Relaxed surfaces of Sr2RhO5 (P212121)

Miller indices refer to the conventional cell with roughly a = 7.2 Å, b = 5.5 Å, c = 10.9 Å. A slab's termination, or an adsorbate's site, needn't be the most stable one. Unless it was free, the lattice is the bulk crystal's, which may come from another functional.

A (001) slab (40 O, 8 Rh and 16 Sr atoms), relaxed in r2SCAN:
64
Lattice="5.4544 0 0 0 14.3695 0 0 0 25.5143" pbc="T T F"
O 4.281 7.078 7.779
O 4.281 14.263 7.779
Sr 1.387 6.829 7.933
Sr 1.387 14.014 7.933
O 5.368 4.724 8.679
O 2.71 4.912 8.718
O 5.368 11.909 8.68
O 2.709 12.097 8.719
O 1.261 1.945 8.915
O 1.261 9.129 8.915
Sr 4.052 2.49 9.12
Sr 4.052 9.674 9.119
Rh 4.136 5.95 9.307
Rh 4.135 13.135 9.306
O 3.012 0.248 9.995
O 3.012 7.432 9.995
O 0.314 6.882 10.128
O 0.314 14.067 10.127
Rh 1.394 1.298 10.711
Rh 1.394 8.483 10.711
Sr 1.321 4.69 10.849
Sr 1.321 11.876 10.851
O 4.026 5.112 11.077
O 4.026 12.297 11.077
O 2.656 2.563 11.226
O 2.656 9.749 11.225
O 5.349 2.257 11.254
O 5.349 9.442 11.253
Sr 4.176 0.107 12.333
O 1.568 0.342 12.304
Sr 4.176 7.292 12.334
O 1.568 7.529 12.305
Sr 4.004 3.704 13.176
O 1.167 3.963 13.196
Sr 4.004 10.889 13.176
O 1.168 11.146 13.197
O 2.834 5.855 14.275
O 0.069 6.16 14.301
O 2.834 13.04 14.275
O 0.068 13.343 14.3
O 4.154 1.52 14.426
O 4.153 8.705 14.426
Sr 1.409 1.091 14.653
Sr 1.409 8.277 14.653
Rh 1.333 4.892 14.804
Rh 1.333 12.076 14.805
O 2.41 3.285 15.376
O 2.41 10.47 15.377
O 5.17 3.833 15.507
O 5.17 11.017 15.508
Rh 4.046 2.354 16.197
Rh 4.046 9.538 16.197
Sr 4.13 6.076 16.403
Sr 4.13 13.26 16.403
O 1.466 5.523 16.606
O 1.465 12.709 16.606
O 2.814 1.127 16.825
O 0.016 1.312 16.784
O 2.814 8.312 16.826
O 0.016 8.497 16.785
Sr 1.343 3.223 17.575
Sr 1.343 10.409 17.576
O 3.902 3.48 17.726
O 3.903 10.665 17.727

A (101) slab (40 O, 8 Rh and 16 Sr atoms), relaxed in r2SCAN with the first 26 atoms held:
64
Lattice="5.4544 0 0 0 13.1122 0 0 0 27.0344" pbc="T T F"
O 1.558 0.386 11.534
O 4.139 2.868 11.625
Sr 4.16 0.363 11.677
O 2.645 9.186 11.679
Sr 1.291 6.782 11.887
O 5.364 9.025 11.934
Rh 4.051 4.796 11.957
O 3.905 6.657 11.985
Sr 1.398 2.849 12.056
O 4.043 11.26 12.835
Sr 1.331 10.878 13.018
O 0.083 4.744 13.072
O 2.815 4.576 13.322
O 0.088 1.324 13.712
O 2.81 1.155 13.963
Sr 4.058 8.133 14.016
O 1.316 7.752 14.2
Sr 4.125 3.051 14.979
O 1.178 12.354 15.049
Rh 1.324 1.103 15.077
O 2.637 9.986 15.1
Sr 4.019 12.23 15.148
O 1.412 3.031 15.41
Sr 1.433 5.536 15.357
O 5.372 9.826 15.355
O 4.285 5.514 15.501
O 0.085 5.313 7.78
O 2.852 5.099 8.028
O 1.311 11.666 8.227
Sr 4.176 11.863 8.335
Rh 1.339 5.055 9.031
O 2.716 0.778 9.073
Sr 4.062 3.112 9.084
O 1.212 3.209 9.144
Sr 4.046 6.886 9.294
O 5.347 0.664 9.35
O 1.426 7.072 9.417
O 4.214 9.44 9.371
Sr 1.401 9.512 9.523
Rh 1.415 12.828 9.782
O 5.2 5.062 10.376
O 2.953 11.558 10.357
O 2.484 4.831 10.717
O 0.199 11.389 10.684
Rh 4.125 10.209 11.203
Rh 1.398 8.802 15.831
O 5.211 1.069 16.318
O 2.927 7.623 16.35
O 2.472 0.837 16.658
O 0.226 7.454 16.677
Rh 4.143 6.183 17.252
Sr 4.128 9.5 17.511
O 4.154 11.94 17.618
O 2.619 5.235 17.684
O 1.487 9.572 17.664
Sr 1.318 12.126 17.742
O 3.938 2.691 17.89
Rh 4.066 0.845 18.003
Sr 1.335 2.788 17.95
O 5.443 5.121 17.961
Sr 1.449 7.148 18.7
O 4.038 7.346 18.808
O 0.125 0.801 19.006
O 2.812 0.586 19.254

A (100) slab (80 O, 16 Rh and 32 Sr atoms), relaxed in r2SCAN with the first 52 atoms held:
128
Lattice="5.4544 0 0 0 21.9439 0 0 0 29.5255" pbc="T T F"
O 2.637 4.011 12.231
O 2.637 14.983 12.231
Sr 4.058 1.867 12.34
Sr 4.058 12.839 12.34
Rh 4.051 8.919 12.446
Rh 4.051 19.891 12.446
O 5.372 4.016 12.532
O 5.372 14.988 12.532
O 1.316 1.648 12.702
O 1.316 12.62 12.702
O 4.139 7.124 13.224
O 4.139 18.096 13.224
O 0.083 9.486 13.407
O 0.083 20.458 13.407
Rh 1.4 3.44 13.491
Rh 1.4 14.412 13.491
Sr 1.398 7.344 13.595
Sr 1.398 18.316 13.595
O 2.815 9.482 13.709
O 2.815 20.454 13.709
O 3.04 2.721 14.509
O 1.558 4.997 14.509
O 3.04 13.693 14.509
O 1.558 15.969 14.509
Sr 4.16 5.057 14.641
Sr 4.16 16.029 14.641
Sr 1.433 0.429 14.885
Sr 1.433 11.4 14.885
O 4.285 0.489 15.017
O 0.313 2.765 15.016
O 4.285 11.461 15.017
O 0.313 13.737 15.016
O 0.088 6.976 15.817
O 0.088 17.947 15.817
Sr 4.125 9.114 15.93
Sr 4.125 20.086 15.93
Rh 4.127 2.046 16.035
Rh 4.127 13.018 16.035
O 2.81 6.972 16.119
O 2.81 17.944 16.119
O 1.412 9.334 16.301
O 1.412 20.306 16.301
O 4.043 3.838 16.823
O 4.043 14.81 16.823
O 2.645 1.47 16.993
O 2.645 12.442 16.993
Rh 1.324 7.539 17.08
Rh 1.324 18.511 17.08
Sr 1.331 3.619 17.186
Sr 1.331 14.591 17.186
O 5.364 1.475 17.294
O 5.364 12.447 17.294
O 5.171 2.758 7.446
O 5.172 13.729 7.444
Sr 1.245 0.31 7.609
Sr 1.245 11.282 7.609
O 4.149 0.248 7.707
O 4.148 11.22 7.707
O 0.097 7.173 8.553
O 0.097 18.145 8.553
Rh 4.263 1.976 8.699
Rh 4.263 12.948 8.698
O 2.459 1.87 8.897
O 2.823 7.004 8.93
O 2.459 12.843 8.895
O 2.823 17.976 8.93
Sr 4.017 9.212 9.095
O 1.465 9.445 9.083
Sr 4.017 20.185 9.095
O 1.465 20.417 9.083
O 0.008 1.2 9.84
Rh 1.329 7.544 9.792
O 0.007 12.172 9.84
Rh 1.329 18.516 9.792
O 4.176 14.443 9.95
O 4.176 3.47 9.951
Sr 1.247 3.556 10.204
Sr 1.246 14.528 10.204
O 1.143 5.939 10.762
O 1.143 16.911 10.762
Sr 4.011 5.869 10.937
Sr 4.011 16.841 10.937
O 5.233 8.278 10.988
O 5.232 19.25 10.988
O 2.49 8.189 11.38
Sr 1.256 10.437 11.357
O 3.861 10.527 11.423
O 2.49 19.161 11.38
Sr 1.256 21.409 11.357
O 3.861 21.499 11.423
O 1.134 5.931 18.102
O 5.217 8.269 18.146
O 1.133 16.903 18.102
O 5.217 19.241 18.146
Sr 3.983 6.021 18.168
Sr 3.983 16.993 18.168
O 2.505 8.18 18.537
O 2.505 19.152 18.537
Sr 1.284 10.589 18.589
Sr 1.284 21.561 18.589
O 3.87 10.519 18.763
O 3.87 21.491 18.763
Sr 3.974 1.929 19.321
Sr 3.974 12.902 19.321
O 1.449 2.016 19.574
O 1.449 12.987 19.576
O 2.735 4.286 19.686
Rh 4.056 8.913 19.734
O 2.734 15.258 19.686
Rh 4.056 19.885 19.734
O 4.192 7.013 20.443
Sr 1.29 7.245 20.431
O 4.192 17.985 20.443
Sr 1.29 18.217 20.431
O 5.186 3.616 20.629
O 0.096 9.454 20.596
O 5.186 14.587 20.63
O 0.095 20.426 20.596
Rh 1.536 3.51 20.827
Rh 1.536 14.482 20.828
O 2.824 9.285 20.972
O 2.824 20.257 20.972
O 1.421 5.238 21.818
O 1.421 16.21 21.819
Sr 3.973 5.176 21.916
Sr 3.973 16.148 21.917
O 2.444 2.728 22.08
O 2.445 13.701 22.081

A (103) slab (80 O, 16 Rh and 32 Sr atoms), relaxed in r2SCAN with the first 83 atoms held:
128
Lattice="5.4544 0 0 0 24.1815 0 0 0 32.717" pbc="T T F"
Sr 4.125 9.494 12.656
O 2.645 16.457 12.844
O 3.04 19.238 12.833
O 4.139 4.601 12.915
O 5.139 7.167 12.872
Rh 4.127 17.573 12.923
O 1.412 9.263 13.02
O 5.364 16.191 12.985
Rh 1.4 20.472 13.012
O 2.637 21.853 12.95
O 2.412 6.696 13.064
O 0.313 18.806 13.102
O 5.372 21.588 13.092
Sr 1.398 4.37 13.279
O 0.088 2.223 13.958
O 2.81 1.952 14.092
Sr 4.019 23.776 14.107
O 1.178 23.933 14.083
Rh 4.051 6.108 14.162
Sr 1.433 11.462 14.22
O 4.285 11.371 14.333
O 1.316 13.96 14.317
Sr 4.058 14.382 14.348
Sr 1.331 17.26 14.847
O 4.043 17.682 14.878
O 1.558 20.271 14.862
Rh 1.324 1.352 15.033
Sr 4.16 20.18 14.975
O 0.083 5.509 15.103
O 3.905 7.709 15.112
Sr 1.291 7.866 15.089
O 2.815 5.238 15.237
Sr 4.125 3.091 15.916
O 5.139 0.765 16.132
O 2.645 10.054 16.104
O 3.04 12.836 16.093
O 5.364 9.789 16.245
Rh 4.127 11.17 16.183
O 2.637 15.451 16.21
O 4.139 22.379 16.175
O 2.412 0.293 16.323
O 1.412 2.86 16.28
Rh 1.4 14.069 16.272
O 0.313 12.404 16.362
O 5.372 15.185 16.351
Sr 1.398 22.148 16.539
O 0.088 20.002 17.218
O 1.178 17.531 17.343
Sr 4.019 17.374 17.367
O 2.81 19.731 17.352
Rh 4.051 23.887 17.422
Sr 1.433 5.059 17.48
O 4.285 4.969 17.593
O 1.316 7.557 17.577
Sr 4.058 7.98 17.608
Sr 1.331 10.857 18.107
O 4.043 11.28 18.138
O 1.558 13.868 18.122
Sr 4.16 13.778 18.235
Sr 1.291 1.463 18.348
Rh 1.324 19.131 18.293
O 3.905 1.306 18.372
O 0.083 23.287 18.363
O 2.815 23.017 18.497
Sr 4.125 20.87 19.176
O 2.645 3.652 19.364
Rh 4.127 4.767 19.443
O 3.04 6.433 19.353
O 4.139 15.977 19.435
O 5.139 18.544 19.392
O 5.364 3.386 19.505
Rh 1.4 7.667 19.532
O 2.637 9.048 19.47
O 1.412 20.639 19.54
O 0.313 6.001 19.622
O 5.372 8.782 19.611
O 2.412 18.072 19.583
Sr 1.398 15.746 19.799
O 0.088 13.599 20.478
Sr 4.019 10.971 20.627
O 1.178 11.128 20.603
O 2.81 13.328 20.612
Rh 4.051 17.485 20.682
O 1.324 2.366 7.812
O 4.185 24.177 7.805
Sr 4.135 2.514 8.049
Sr 1.392 24.033 8.093
O 2.719 3.975 9.606
O 2.85 1.25 9.715
Rh 1.387 2.733 9.726
O 5.428 22.596 9.708
O 2.749 22.669 9.698
Rh 4.129 23.899 9.719
O 5.342 3.797 9.766
O 0.148 1.082 9.855
O 0.118 8.643 10.729
Sr 4.041 6.049 10.812
O 1.185 6.104 10.867
O 2.868 8.292 10.884
O 4.263 17.826 11.038
O 1.301 20.258 11.109
Sr 4.074 20.792 11.106
Sr 1.384 17.759 11.228
O 1.5 2.546 11.581
Sr 1.348 23.676 11.633
Rh 1.335 7.74 11.714
O 4.09 24.02 11.656
Sr 4.149 2.39 11.769
Sr 1.444 4.71 21.204
Sr 4.134 7.428 21.348
O 4.019 4.954 21.39
O 1.503 7.417 21.497
Sr 1.318 18.972 21.504
Rh 1.326 12.757 21.552
O 0.045 16.834 21.633
O 3.926 19.159 21.588
O 2.824 16.639 21.765
Sr 4.121 14.46 22.424
O 5.217 12.068 22.628
O 4.126 9.503 22.668
Sr 1.308 9.583 22.8
O 2.488 11.681 22.773
O 1.423 14.155 22.85
Rh 4.053 11.086 23.957
O 0.079 10.481 24.824
Sr 1.352 12.567 24.778
O 3.956 12.807 24.791
O 2.774 10.324 24.965
